Relaxed structures from a DFT study of the bcc Mo(110) / 7.2 F atoms per nm² / hcp Ru(0001) junction

They can include metastable forms and reference structures, such as a clean host or a free molecule. Learned potentials proposed many of the starting structures, and made any amorphous part.

The stack (F7Mo66Ru75), relaxed in r2SCAN under constraints:
148
Lattice="8.1495 0 0 1.4341 11.8579 0 0 0 34" pbc="T T F"
Mo 1.506 0.423 6.5
Mo 4.519 1.27 6.5
Mo 7.532 2.117 6.5
Mo 2.396 2.964 6.5
Mo 5.409 3.811 6.5
Mo 8.422 4.658 6.5
Mo 3.285 5.505 6.5
Mo 6.298 6.352 6.5
Mo 1.162 7.199 6.5
Mo 4.175 8.046 6.5
Mo 7.188 8.893 6.5
Mo 2.051 9.74 6.5
Mo 5.064 10.587 6.5
Mo 8.077 11.434 6.5
Mo 0 0 8.745
Mo 3.013 0.847 8.745
Mo 6.026 1.694 8.745
Mo 0.889 2.541 8.745
Mo 3.902 3.388 8.745
Mo 6.915 4.235 8.745
Mo 1.779 5.082 8.745
Mo 4.792 5.929 8.745
Mo 7.805 6.776 8.745
Mo 2.668 7.623 8.745
Mo 5.681 8.47 8.745
Mo 8.694 9.317 8.745
Mo 3.558 10.164 8.745
Mo 6.571 11.011 8.745
Mo 1.531 0.397 10.964
Mo 4.542 1.273 11.019
Mo 7.556 2.11 11.009
Mo 2.398 2.965 11.004
Mo 5.392 3.841 11.011
Mo 8.403 4.68 11.005
Mo 3.265 5.514 11.002
Mo 6.273 6.387 10.958
Mo 1.152 7.215 10.996
Mo 4.168 8.049 10.996
Mo 7.188 8.9 10.995
Mo 2.058 9.731 10.997
Mo 5.077 10.585 10.998
Mo 8.105 11.39 10.957
Mo 6.042 1.556 13.094
Mo 3.028 0.831 13.237
Mo 0.929 2.441 13.156
Mo 6.923 4.39 13.162
Mo 1.725 5.132 13.197
Mo 4.744 5.992 13.241
Mo 7.74 6.818 13.235
Mo 5.667 8.494 13.248
Mo 3.579 10.145 13.248
Mo 1.468 11.828 13.237
Mo 3.768 3.422 13.266
Mo 2.625 7.633 13.267
Mo 8.693 9.332 13.271
Mo 6.608 11.001 13.262
F 5.602 3.121 14.354
F 7.975 3.365 14.578
Mo 1.611 0.401 15.415
F 3.551 3.493 15.393
F 1.355 4.94 15.377
Mo 6.217 6.364 15.425
Mo 1.053 7.186 15.514
Mo 2.073 9.735 15.525
Mo 5.154 10.641 15.546
Mo 8.221 11.472 15.525
Mo 4.515 1.157 15.561
Mo 3.321 5.673 15.598
Mo 4.195 8.085 15.56
Mo 7.182 8.887 15.555
F 6.727 1.743 15.926
F 1.392 2.341 15.961
F 6.43 4.443 16.027
Ru 8.664 9.23 17.738
Ru 4.585 6.731 17.789
Ru 7.335 6.884 17.77
Ru 3.2 9.226 17.833
Ru 5.851 9.156 17.79
Ru 1.843 11.55 17.753
Ru 4.505 11.648 17.847
Ru 1.885 6.819 17.88
Ru 7.175 11.561 17.864
Ru 7.19 2.04 17.983
Ru 1.781 2.104 17.977
Ru 4.501 2.066 17.994
Ru 3.197 4.445 17.966
Ru 5.911 4.428 18.004
Ru 8.632 4.446 17.958
Ru 8.626 6.031 19.937
Ru 1.846 8.402 19.947
Ru 7.274 8.401 19.934
Ru 8.632 10.759 19.941
Ru 0.429 1.251 19.971
Ru 3.151 1.281 20.008
Ru 5.865 1.256 19.992
Ru 7.266 3.643 19.983
Ru 1.815 3.67 20.004
Ru 4.534 3.658 20.035
Ru 3.212 6.009 19.993
Ru 5.93 6.048 19.968
Ru 4.565 8.37 19.98
Ru 5.9 10.742 19.97
Ru 3.196 10.765 19.967
Ru 1.788 2.066 22.104
Ru 4.518 2.065 22.114
Ru 7.234 2.061 22.107
Ru 3.173 4.442 22.116
Ru 5.907 4.45 22.113
Ru 8.607 4.453 22.111
Ru 1.829 6.82 22.098
Ru 4.557 6.815 22.093
Ru 7.279 6.825 22.09
Ru 3.203 9.184 22.093
Ru 5.919 9.175 22.091
Ru 8.633 9.185 22.071
Ru 1.846 11.547 22.081
Ru 4.566 11.547 22.096
Ru 7.284 11.539 22.098
Ru 0.439 1.276 24.218
Ru 3.156 1.276 24.218
Ru 5.872 1.276 24.218
Ru 1.813 3.648 24.218
Ru 4.529 3.648 24.218
Ru 7.246 3.648 24.218
Ru 3.186 6.019 24.218
Ru 5.903 6.019 24.218
Ru 8.619 6.019 24.218
Ru 1.843 8.391 24.218
Ru 4.559 8.391 24.218
Ru 7.276 8.391 24.218
Ru 3.216 10.762 24.218
Ru 5.933 10.762 24.218
Ru 8.649 10.762 24.218
Ru 1.8 2.07 26.34
Ru 4.517 2.07 26.34
Ru 7.233 2.07 26.34
Ru 3.174 4.441 26.34
Ru 5.89 4.441 26.34
Ru 8.607 4.441 26.34
Ru 1.83 6.813 26.34
Ru 4.547 6.813 26.34
Ru 7.263 6.813 26.34
Ru 3.204 9.184 26.34
Ru 5.92 9.184 26.34
Ru 8.637 9.184 26.34
Ru 1.861 11.556 26.34
Ru 4.577 11.556 26.34
Ru 7.294 11.556 26.34

The stack (F7Mo66Ru75), relaxed in r2SCAN under constraints:
148
Lattice="8.1495 0 0 1.4341 11.8579 0 0 0 34" pbc="T T F"
Mo 1.506 0.423 6.5
Mo 4.519 1.27 6.5
Mo 7.532 2.117 6.5
Mo 2.396 2.964 6.5
Mo 5.409 3.811 6.5
Mo 8.422 4.658 6.5
Mo 3.285 5.505 6.5
Mo 6.298 6.352 6.5
Mo 1.162 7.199 6.5
Mo 4.175 8.046 6.5
Mo 7.188 8.893 6.5
Mo 2.051 9.74 6.5
Mo 5.064 10.587 6.5
Mo 8.077 11.434 6.5
Mo 0 0 8.745
Mo 3.013 0.847 8.745
Mo 6.026 1.694 8.745
Mo 0.889 2.541 8.745
Mo 3.902 3.388 8.745
Mo 6.915 4.235 8.745
Mo 1.779 5.082 8.745
Mo 4.792 5.929 8.745
Mo 7.805 6.776 8.745
Mo 2.668 7.623 8.745
Mo 5.681 8.47 8.745
Mo 8.694 9.317 8.745
Mo 3.558 10.164 8.745
Mo 6.571 11.011 8.745
Mo 2.019 9.783 10.939
Mo 1.494 0.431 10.996
Mo 4.515 1.261 11.009
Mo 7.541 2.104 11.01
Mo 2.413 2.946 11.005
Mo 5.432 3.786 10.983
Mo 8.455 4.632 11.002
Mo 3.325 5.479 10.999
Mo 6.326 6.326 11.021
Mo 1.158 7.199 10.996
Mo 4.161 8.044 10.994
Mo 7.162 8.901 10.989
Mo 5.05 10.616 10.968
Mo 8.062 11.438 11.001
Mo 2.62 7.743 13.063
Mo 5.637 8.569 13.137
Mo 6.939 4.179 13.249
Mo 1.83 5.027 13.206
Mo 4.91 5.846 13.227
Mo 7.862 6.719 13.194
Mo 8.658 9.32 13.214
Mo 3.497 10.17 13.199
Mo 2.99 0.824 13.281
Mo 6.029 1.647 13.255
Mo 0.921 2.515 13.27
Mo 3.948 3.328 13.255
Mo 6.511 10.991 13.284
Mo 9.545 11.838 13.286
F 3.238 6.373 14.417
F 5.601 7.359 14.765
F 7.778 6.653 15.315
Mo 5.416 3.674 15.435
Mo 8.376 4.549 15.45
Mo 1.867 9.464 15.387
Mo 4.488 1.217 15.547
Mo 2.447 2.915 15.534
Mo 4.871 10.474 15.491
Mo 1.426 0.349 15.553
Mo 7.56 2.128 15.553
Mo 7.161 8.897 15.575
Mo 8.023 11.387 15.564
F 3.877 8.556 15.896
F 2.29 5.076 15.964
F 4.954 5.56 16.001
F 1.711 7.539 15.962
Ru 8.142 0.631 17.762
Ru 2.794 0.711 17.756
Ru 5.493 0.687 17.846
Ru 4.12 3.032 17.786
Ru 6.77 3.126 17.845
Ru 8.298 10.064 17.799
Ru 2.875 10.251 17.845
Ru 1.295 3.049 17.85
Ru 5.602 10.137 17.869
Ru 2.746 5.367 18.006
Ru 5.473 5.433 17.989
Ru 8.191 5.396 17.994
Ru 1.439 7.735 17.993
Ru 4.179 7.819 17.959
Ru 6.886 7.792 17.961
Ru 2.752 2.238 19.95
Ru 4.191 9.377 19.944
Ru 2.839 11.741 19.938
Ru 5.563 11.737 19.942
Ru 5.477 2.236 19.966
Ru 8.181 2.22 19.975
Ru 1.412 4.59 19.991
Ru 4.138 4.587 19.988
Ru 6.858 4.617 20.012
Ru 2.818 6.981 19.989
Ru 5.518 7.003 20.008
Ru 8.235 6.993 20.035
Ru 6.921 9.347 19.999
Ru 1.49 9.377 19.967
Ru 8.28 11.705 19.987
Ru 2.76 0.662 22.079
Ru 5.48 0.66 22.1
Ru 8.193 0.656 22.094
Ru 1.407 3.018 22.102
Ru 4.121 3.021 22.086
Ru 6.841 3.025 22.1
Ru 2.789 5.399 22.111
Ru 5.496 5.401 22.11
Ru 8.222 5.401 22.12
Ru 1.464 7.783 22.116
Ru 4.164 7.788 22.113
Ru 6.877 7.779 22.119
Ru 8.268 10.149 22.1
Ru 2.837 10.162 22.098
Ru 5.538 10.156 22.099
Ru 2.775 2.24 24.223
Ru 5.492 2.24 24.223
Ru 8.208 2.24 24.223
Ru 1.432 4.611 24.223
Ru 4.148 4.611 24.223
Ru 6.865 4.611 24.223
Ru 2.805 6.983 24.223
Ru 5.522 6.983 24.223
Ru 8.238 6.983 24.223
Ru 1.462 9.355 24.223
Ru 4.179 9.355 24.223
Ru 6.895 9.355 24.223
Ru 2.836 11.726 24.223
Ru 5.552 11.726 24.223
Ru 8.269 11.726 24.223
Ru 2.763 0.662 26.345
Ru 5.479 0.662 26.345
Ru 8.196 0.662 26.345
Ru 1.419 3.033 26.345
Ru 4.136 3.033 26.345
Ru 6.852 3.033 26.345
Ru 2.793 5.405 26.345
Ru 5.509 5.405 26.345
Ru 8.226 5.405 26.345
Ru 1.45 7.776 26.345
Ru 4.166 7.776 26.345
Ru 6.883 7.776 26.345
Ru 2.823 10.148 26.345
Ru 5.54 10.148 26.345
Ru 8.256 10.148 26.345

The stack (F7Mo67Ru75), relaxed in r2SCAN under constraints:
149
Lattice="8.1495 0 0 1.4341 11.8579 0 0 0 34" pbc="T T F"
Mo 1.506 0.423 6.5
Mo 4.519 1.27 6.5
Mo 7.532 2.117 6.5
Mo 2.396 2.964 6.5
Mo 5.409 3.811 6.5
Mo 8.422 4.658 6.5
Mo 3.285 5.505 6.5
Mo 6.298 6.352 6.5
Mo 1.162 7.199 6.5
Mo 4.175 8.046 6.5
Mo 7.188 8.893 6.5
Mo 2.051 9.74 6.5
Mo 5.064 10.587 6.5
Mo 8.077 11.434 6.5
Mo 0 0 8.745
Mo 3.013 0.847 8.745
Mo 6.026 1.694 8.745
Mo 0.889 2.541 8.745
Mo 3.902 3.388 8.745
Mo 6.915 4.235 8.745
Mo 1.779 5.082 8.745
Mo 4.792 5.929 8.745
Mo 7.805 6.776 8.745
Mo 2.668 7.623 8.745
Mo 5.681 8.47 8.745
Mo 8.694 9.317 8.745
Mo 3.558 10.164 8.745
Mo 6.571 11.011 8.745
Mo 2.027 9.78 10.949
Mo 1.506 0.435 11.006
Mo 4.528 1.271 11.003
Mo 7.546 2.111 10.997
Mo 2.42 2.932 10.986
Mo 5.43 3.787 10.999
Mo 8.44 4.638 11.014
Mo 3.286 5.476 10.995
Mo 6.301 6.337 11.007
Mo 1.154 7.21 11.002
Mo 4.154 8.052 11.011
Mo 7.16 8.915 10.991
Mo 5.046 10.623 10.97
Mo 8.069 11.449 10.998
Mo 7.891 6.861 13.142
Mo 2.659 7.753 13.101
Mo 5.694 8.569 13.114
Mo 8.141 0.007 13.249
Mo 6.961 4.155 13.212
Mo 1.793 4.962 13.179
Mo 4.723 5.8 13.184
Mo 8.669 9.364 13.246
Mo 6.548 11.034 13.243
Mo 3.027 0.818 13.28
Mo 6.055 1.685 13.294
Mo 0.918 2.52 13.31
Mo 3.933 3.344 13.268
Mo 3.536 10.177 13.251
F 6.009 6.947 14.377
F 1.061 6.164 14.773
F 3.607 6.849 14.762
F 7.08 5.094 15.146
Mo 1.901 9.733 15.44
Mo 7.118 9.14 15.521
Mo 4.929 10.512 15.55
Mo 1.461 0.299 15.595
Mo 4.568 1.174 15.586
Mo 7.725 2.054 15.649
Mo 2.572 2.781 15.597
Mo 5.529 3.721 15.59
Mo 8.081 11.433 15.592
Mo 3.604 5.123 15.844
Mo 0.732 4.477 16.011
F 5.005 8.38 16.009
F 1.95 7.843 16.114
F 7.517 7.281 16.165
Ru 2.937 0.678 17.809
Ru 4.235 3.027 17.808
Ru 0.121 0.603 17.905
Ru 5.623 0.701 17.936
Ru 6.91 3.118 17.939
Ru 8.41 10.1 17.917
Ru 3.01 10.207 17.889
Ru 1.48 2.952 17.958
Ru 5.55 5.376 18.021
Ru 4.342 7.761 18.046
Ru 5.705 10.178 18.02
Ru 2.815 5.389 18.085
Ru 7.054 7.713 18.13
Ru 1.622 7.769 18.132
Ru 8.296 5.42 18.161
Ru 2.968 11.73 20.041
Ru 2.886 2.229 20.067
Ru 5.593 2.24 20.063
Ru 8.305 2.202 20.082
Ru 1.521 4.558 20.146
Ru 4.251 4.587 20.089
Ru 6.943 4.593 20.145
Ru 2.957 6.996 20.11
Ru 5.638 6.972 20.099
Ru 1.611 9.39 20.079
Ru 4.311 9.371 20.055
Ru 7.036 9.361 20.108
Ru 5.683 11.732 20.051
Ru 8.4 11.698 20.081
Ru 8.386 7.008 20.175
Ru 0.164 0.646 22.202
Ru 2.885 0.655 22.183
Ru 5.599 0.658 22.202
Ru 1.534 3.003 22.225
Ru 4.241 3.015 22.202
Ru 6.964 3.014 22.22
Ru 2.909 5.392 22.219
Ru 5.61 5.398 22.222
Ru 8.338 5.396 22.229
Ru 1.59 7.789 22.235
Ru 4.297 7.782 22.225
Ru 6.997 7.774 22.23
Ru 8.385 10.145 22.211
Ru 2.957 10.154 22.199
Ru 5.66 10.15 22.212
Ru 2.893 2.235 24.334
Ru 5.609 2.235 24.334
Ru 8.326 2.235 24.334
Ru 1.55 4.606 24.334
Ru 4.266 4.606 24.334
Ru 6.983 4.606 24.334
Ru 2.923 6.978 24.334
Ru 5.64 6.978 24.334
Ru 8.356 6.978 24.334
Ru 1.58 9.349 24.334
Ru 4.297 9.349 24.334
Ru 7.013 9.349 24.334
Ru 2.953 11.721 24.334
Ru 5.67 11.721 24.334
Ru 8.386 11.721 24.334
Ru 0.164 0.656 26.455
Ru 2.88 0.656 26.455
Ru 5.597 0.656 26.455
Ru 1.537 3.028 26.455
Ru 4.254 3.028 26.455
Ru 6.97 3.028 26.455
Ru 2.911 5.4 26.455
Ru 5.627 5.4 26.455
Ru 8.344 5.4 26.455
Ru 1.568 7.771 26.455
Ru 4.284 7.771 26.455
Ru 7.001 7.771 26.455
Ru 2.941 10.143 26.455
Ru 5.657 10.143 26.455
Ru 8.374 10.143 26.455

The stack (F7Mo65Ru75), relaxed in r2SCAN under constraints:
147
Lattice="8.1495 0 0 1.4341 11.8579 0 0 0 34" pbc="T T F"
Mo 1.506 0.423 6.5
Mo 4.519 1.27 6.5
Mo 7.532 2.117 6.5
Mo 2.396 2.964 6.5
Mo 5.409 3.811 6.5
Mo 8.422 4.658 6.5
Mo 3.285 5.505 6.5
Mo 6.298 6.352 6.5
Mo 1.162 7.199 6.5
Mo 4.175 8.046 6.5
Mo 7.188 8.893 6.5
Mo 2.051 9.74 6.5
Mo 5.064 10.587 6.5
Mo 8.077 11.434 6.5
Mo 0 0 8.745
Mo 3.013 0.847 8.745
Mo 6.026 1.694 8.745
Mo 0.889 2.541 8.745
Mo 3.902 3.388 8.745
Mo 6.915 4.235 8.745
Mo 1.779 5.082 8.745
Mo 4.792 5.929 8.745
Mo 7.805 6.776 8.745
Mo 2.668 7.623 8.745
Mo 5.681 8.47 8.745
Mo 8.694 9.317 8.745
Mo 3.558 10.164 8.745
Mo 6.571 11.011 8.745
Mo 7.214 8.857 10.941
Mo 1.494 0.432 11.01
Mo 4.494 1.297 11.026
Mo 7.501 2.122 11.01
Mo 2.369 2.979 10.987
Mo 5.387 3.815 10.984
Mo 8.418 4.665 10.988
Mo 3.285 5.512 10.994
Mo 6.306 6.353 10.984
Mo 1.179 7.194 10.988
Mo 4.188 8.049 10.985
Mo 2.073 9.746 10.978
Mo 5.088 10.595 11.012
Mo 8.079 11.439 11.009
Mo 6.634 10.896 13.112
Mo 2.902 0.931 13.217
Mo 0.798 2.546 13.183
Mo 6.861 4.277 13.199
Mo 1.752 5.107 13.242
Mo 4.794 5.953 13.235
Mo 7.825 6.786 13.24
Mo 2.717 7.639 13.245
Mo 5.764 8.469 13.221
Mo 8.756 9.295 13.192
Mo 3.638 10.131 13.194
Mo 1.459 11.827 13.207
Mo 6.026 1.747 13.287
Mo 3.837 3.454 13.253
F 4.519 0.45 14.447
F 0.432 2.378 15.28
F 4.047 10.528 15.273
F 1.631 11.728 15.267
F 6.156 1.844 15.396
Mo 7.342 9.043 15.395
Mo 2.418 3.123 15.453
Mo 5.383 3.842 15.475
Mo 8.303 4.593 15.517
Mo 3.319 5.6 15.488
Mo 6.334 6.363 15.502
Mo 1.145 7.18 15.5
Mo 4.347 8.136 15.47
Mo 2.089 9.661 15.565
F 2.547 1.091 15.68
F 7.389 11.039 15.8
Ru 6.267 8.539 17.65
Ru 3.655 3.837 17.656
Ru 4.934 6.213 17.712
Ru 7.778 6.247 17.68
Ru 9.042 8.656 17.685
Ru 2.253 1.464 17.831
Ru 4.994 1.543 17.828
Ru 0.999 3.852 17.828
Ru 6.421 3.877 17.755
Ru 2.29 6.23 17.781
Ru 3.6 8.635 17.81
Ru 4.993 10.978 17.845
Ru 7.683 1.511 17.854
Ru 2.285 11.002 17.859
Ru 7.706 11.012 17.857
Ru 3.621 2.308 19.85
Ru 6.356 7.035 19.848
Ru 0.892 2.289 19.874
Ru 6.325 2.317 19.854
Ru 2.286 4.681 19.9
Ru 5.001 4.671 19.874
Ru 7.718 4.694 19.89
Ru 0.903 7.063 19.899
Ru 3.628 7.05 19.88
Ru 2.253 9.433 19.897
Ru 5.005 9.418 19.855
Ru 7.694 9.4 19.855
Ru 3.667 11.764 19.904
Ru 6.36 11.793 19.858
Ru 9.082 11.789 19.883
Ru 2.248 1.511 21.998
Ru 4.962 1.513 22.001
Ru 7.671 1.513 22.008
Ru 0.907 3.877 22.001
Ru 3.63 3.879 21.98
Ru 6.342 3.884 21.998
Ru 2.271 6.257 22.005
Ru 4.994 6.254 21.986
Ru 7.704 6.262 22
Ru 3.644 8.623 22.003
Ru 6.351 8.614 21.99
Ru 9.064 8.625 21.999
Ru 2.294 11.002 22.008
Ru 5.02 10.99 22.015
Ru 7.722 10.991 22.006
Ru 0.885 2.303 24.118
Ru 3.601 2.303 24.118
Ru 6.318 2.303 24.118
Ru 2.258 4.675 24.118
Ru 4.975 4.675 24.118
Ru 7.691 4.675 24.118
Ru 0.915 7.047 24.118
Ru 3.631 7.047 24.118
Ru 6.348 7.047 24.118
Ru 2.288 9.418 24.118
Ru 5.005 9.418 24.118
Ru 7.721 9.418 24.118
Ru 3.662 11.79 24.118
Ru 6.378 11.79 24.118
Ru 9.095 11.79 24.118
Ru 2.24 1.51 26.239
Ru 4.957 1.51 26.239
Ru 7.673 1.51 26.239
Ru 0.897 3.882 26.239
Ru 3.614 3.882 26.239
Ru 6.33 3.882 26.239
Ru 2.271 6.253 26.239
Ru 4.987 6.253 26.239
Ru 7.704 6.253 26.239
Ru 3.644 8.625 26.239
Ru 6.36 8.625 26.239
Ru 9.077 8.625 26.239
Ru 2.301 10.996 26.239
Ru 5.017 10.996 26.239
Ru 7.734 10.996 26.239

The stack (F7Mo68Ru75), relaxed in r2SCAN under constraints:
150
Lattice="8.1495 0 0 1.4341 11.8579 0 0 0 34" pbc="T T F"
Mo 1.506 0.423 6.5
Mo 4.519 1.27 6.5
Mo 7.532 2.117 6.5
Mo 2.396 2.964 6.5
Mo 5.409 3.811 6.5
Mo 8.422 4.658 6.5
Mo 3.285 5.505 6.5
Mo 6.298 6.352 6.5
Mo 1.162 7.199 6.5
Mo 4.175 8.046 6.5
Mo 7.188 8.893 6.5
Mo 2.051 9.74 6.5
Mo 5.064 10.587 6.5
Mo 8.077 11.434 6.5
Mo 0 0 8.745
Mo 3.013 0.847 8.745
Mo 6.026 1.694 8.745
Mo 0.889 2.541 8.745
Mo 3.902 3.388 8.745
Mo 6.915 4.235 8.745
Mo 1.779 5.082 8.745
Mo 4.792 5.929 8.745
Mo 7.805 6.776 8.745
Mo 2.668 7.623 8.745
Mo 5.681 8.47 8.745
Mo 8.694 9.317 8.745
Mo 3.558 10.164 8.745
Mo 6.571 11.011 8.745
Mo 1.478 0.467 10.998
Mo 4.5 1.301 11.001
Mo 7.516 2.141 10.997
Mo 2.391 2.965 11.026
Mo 5.415 3.81 11.026
Mo 8.444 4.633 10.989
Mo 3.306 5.47 10.993
Mo 6.324 6.309 10.991
Mo 1.178 7.167 10.982
Mo 4.186 8.016 10.991
Mo 7.178 8.888 10.962
Mo 2.054 9.752 10.975
Mo 5.05 10.62 10.996
Mo 8.056 11.473 10.976
Mo 8.661 9.337 12.946
Mo 5.659 8.414 13.079
Mo 3.584 10.223 13.087
Mo 8.149 0.115 13.225
Mo 7.8 6.663 13.195
Mo 2.717 7.513 13.152
Mo 6.542 11.101 13.169
Mo 3.003 0.846 13.307
Mo 6.028 1.684 13.298
Mo 0.875 2.549 13.311
Mo 3.901 3.392 13.287
Mo 6.933 4.233 13.308
Mo 1.784 5.092 13.305
Mo 4.804 5.935 13.298
F 1.602 8.57 14.568
F 7.647 10.064 14.661
F 7.651 7.599 15.09
F 5.74 9.029 15.148
F 1.568 11.003 15.121
F 3.499 9.58 15.15
Mo 4.44 1.357 15.618
Mo 7.452 2.164 15.65
Mo 2.33 2.984 15.62
Mo 5.449 3.78 15.585
Mo 8.528 4.653 15.655
Mo 3.356 5.409 15.652
Mo 1.516 0.577 15.787
Mo 6.265 6.177 15.796
Mo 1.453 7.029 15.94
Mo 4.987 10.876 15.921
Mo 4.268 7.744 15.968
Mo 7.804 11.648 15.975
F 8.777 9.154 16.509
Ru 5.944 2.117 17.912
Ru 0.578 2.17 17.929
Ru 1.894 4.546 17.936
Ru 7.259 4.465 17.926
Ru 3.268 2.096 17.989
Ru 4.606 4.565 17.982
Ru 3.193 6.883 18.053
Ru 5.926 6.97 18.107
Ru 4.604 9.305 18.148
Ru 3.366 11.592 18.117
Ru 6.001 11.625 18.066
Ru 8.587 6.832 18.165
Ru 1.906 9.323 18.2
Ru 7.37 9.277 18.177
Ru 8.787 11.675 18.174
Ru 7.313 2.94 20.108
Ru 1.883 2.963 20.137
Ru 4.599 2.962 20.101
Ru 8.662 5.277 20.141
Ru 0.536 0.63 20.214
Ru 3.234 0.605 20.202
Ru 5.959 0.609 20.201
Ru 3.225 5.306 20.173
Ru 5.94 5.325 20.15
Ru 1.875 7.697 20.197
Ru 4.587 7.694 20.234
Ru 7.291 7.71 20.234
Ru 3.276 10.056 20.232
Ru 5.993 10.063 20.208
Ru 8.7 10.075 20.225
Ru 0.516 2.187 22.297
Ru 3.233 2.173 22.295
Ru 5.948 2.18 22.28
Ru 1.882 4.526 22.288
Ru 4.599 4.525 22.292
Ru 7.307 4.52 22.27
Ru 3.237 6.888 22.301
Ru 5.962 6.889 22.313
Ru 8.674 6.885 22.305
Ru 1.909 9.27 22.331
Ru 4.627 9.274 22.322
Ru 7.343 9.279 22.338
Ru 3.296 11.654 22.31
Ru 6.015 11.659 22.295
Ru 8.73 11.664 22.306
Ru 0.496 0.58 24.421
Ru 3.212 0.58 24.421
Ru 5.929 0.58 24.421
Ru 1.869 2.951 24.421
Ru 4.586 2.951 24.421
Ru 7.302 2.951 24.421
Ru 3.243 5.323 24.421
Ru 5.959 5.323 24.421
Ru 8.676 5.323 24.421
Ru 1.9 7.694 24.421
Ru 4.616 7.694 24.421
Ru 7.333 7.694 24.421
Ru 3.273 10.066 24.421
Ru 5.989 10.066 24.421
Ru 8.706 10.066 24.421
Ru 0.508 2.158 26.542
Ru 3.225 2.158 26.542
Ru 5.941 2.158 26.542
Ru 1.882 4.529 26.542
Ru 4.598 4.529 26.542
Ru 7.315 4.529 26.542
Ru 3.255 6.901 26.542
Ru 5.972 6.901 26.542
Ru 8.688 6.901 26.542
Ru 1.912 9.272 26.542
Ru 4.629 9.272 26.542
Ru 7.345 9.272 26.542
Ru 3.285 11.644 26.542
Ru 6.002 11.644 26.542
Ru 8.718 11.644 26.542

The stack (F7Mo67Ru75), relaxed in r2SCAN under constraints:
149
Lattice="8.1495 0 0 1.4341 11.8579 0 0 0 34" pbc="T T F"
Mo 1.506 0.423 6.5
Mo 4.519 1.27 6.5
Mo 7.532 2.117 6.5
Mo 2.396 2.964 6.5
Mo 5.409 3.811 6.5
Mo 8.422 4.658 6.5
Mo 3.285 5.505 6.5
Mo 6.298 6.352 6.5
Mo 1.162 7.199 6.5
Mo 4.175 8.046 6.5
Mo 7.188 8.893 6.5
Mo 2.051 9.74 6.5
Mo 5.064 10.587 6.5
Mo 8.077 11.434 6.5
Mo 0 0 8.745
Mo 3.013 0.847 8.745
Mo 6.026 1.694 8.745
Mo 0.889 2.541 8.745
Mo 3.902 3.388 8.745
Mo 6.915 4.235 8.745
Mo 1.779 5.082 8.745
Mo 4.792 5.929 8.745
Mo 7.805 6.776 8.745
Mo 2.668 7.623 8.745
Mo 5.681 8.47 8.745
Mo 8.694 9.317 8.745
Mo 3.558 10.164 8.745
Mo 6.571 11.011 8.745
Mo 1.521 0.412 11.017
Mo 4.513 1.273 11.008
Mo 7.512 2.144 11.018
Mo 2.369 2.991 11.025
Mo 5.379 3.842 10.979
Mo 8.397 4.693 10.975
Mo 3.271 5.521 10.993
Mo 6.295 6.35 11.002
Mo 1.162 7.196 11.008
Mo 4.185 8.037 10.994
Mo 7.206 8.877 10.996
Mo 2.075 9.699 10.956
Mo 5.095 10.561 10.978
Mo 8.099 11.413 11.004
Mo 2.976 0.758 13.124
Mo 6.046 1.789 13.088
Mo 1.431 11.739 13.091
Mo 0.88 2.681 13.181
Mo 3.898 3.461 13.207
Mo 5.708 8.45 13.242
Mo 3.58 10.129 13.222
Mo 6.581 10.947 13.2
Mo 6.911 4.274 13.278
Mo 1.765 5.085 13.296
Mo 4.777 5.936 13.252
Mo 7.806 6.783 13.278
Mo 2.678 7.614 13.255
Mo 8.717 9.309 13.28
F 7.429 1.095 14.674
F 1.668 1.577 14.759
F 5.189 0.198 15.029
F 3.903 2.32 14.998
Mo 5.399 3.945 15.527
Mo 2.206 9.65 15.463
Mo 5.068 10.405 15.471
Mo 8.298 4.728 15.607
Mo 3.257 5.557 15.588
Mo 6.234 6.362 15.59
Mo 1.167 7.2 15.597
Mo 4.233 8.044 15.553
Mo 7.295 8.887 15.585
Mo 2.181 3.247 15.938
Mo 8.308 11.313 15.923
F 2.168 11.696 16.067
F 3.102 0.348 16.179
F 6.005 2.13 16.201
Ru 7.779 7.023 17.824
Ru 9.129 9.349 17.84
Ru 3.745 4.603 17.943
Ru 6.476 4.681 17.889
Ru 5.038 6.988 17.917
Ru 2.414 7.083 17.883
Ru 3.717 9.426 17.895
Ru 6.391 9.467 17.947
Ru 1.014 4.651 17.974
Ru 5.082 2.263 18.105
Ru 7.839 2.295 18.053
Ru 5.081 11.772 18.13
Ru 7.79 11.759 18.117
Ru 2.338 2.262 18.153
Ru 2.392 11.775 18.174
Ru 1.017 6.255 20.044
Ru 2.36 8.601 20.046
Ru 7.796 8.593 20.039
Ru 2.379 3.862 20.113
Ru 5.095 3.867 20.088
Ru 7.802 3.864 20.065
Ru 3.73 6.207 20.06
Ru 6.454 6.227 20.058
Ru 5.086 8.575 20.055
Ru 3.757 10.942 20.133
Ru 9.172 10.928 20.121
Ru 0.96 1.498 20.16
Ru 3.728 1.489 20.165
Ru 6.434 1.504 20.155
Ru 6.456 10.93 20.157
Ru 2.345 2.275 22.235
Ru 0.996 4.66 22.208
Ru 3.725 4.651 22.215
Ru 6.438 4.66 22.208
Ru 2.369 7.016 22.2
Ru 5.084 7.01 22.203
Ru 7.801 7.015 22.187
Ru 3.734 9.368 22.2
Ru 6.456 9.366 22.23
Ru 9.162 9.359 22.212
Ru 2.398 11.745 22.241
Ru 5.106 11.748 22.241
Ru 7.831 11.753 22.229
Ru 5.065 2.289 22.251
Ru 7.779 2.292 22.251
Ru 0.978 1.479 24.34
Ru 3.694 1.479 24.34
Ru 6.411 1.479 24.34
Ru 2.351 3.851 24.34
Ru 5.068 3.851 24.34
Ru 7.784 3.851 24.34
Ru 1.008 6.222 24.34
Ru 3.725 6.222 24.34
Ru 6.441 6.222 24.34
Ru 2.382 8.594 24.34
Ru 5.098 8.594 24.34
Ru 7.815 8.594 24.34
Ru 3.755 10.966 24.34
Ru 6.472 10.966 24.34
Ru 9.188 10.966 24.34
Ru 2.339 2.273 26.461
Ru 5.055 2.273 26.461
Ru 7.772 2.273 26.461
Ru 0.996 4.644 26.461
Ru 3.712 4.644 26.461
Ru 6.429 4.644 26.461
Ru 2.369 7.016 26.461
Ru 5.086 7.016 26.461
Ru 7.802 7.016 26.461
Ru 3.743 9.387 26.461
Ru 6.459 9.387 26.461
Ru 9.176 9.387 26.461
Ru 2.4 11.759 26.461
Ru 5.116 11.759 26.461
Ru 7.833 11.759 26.461
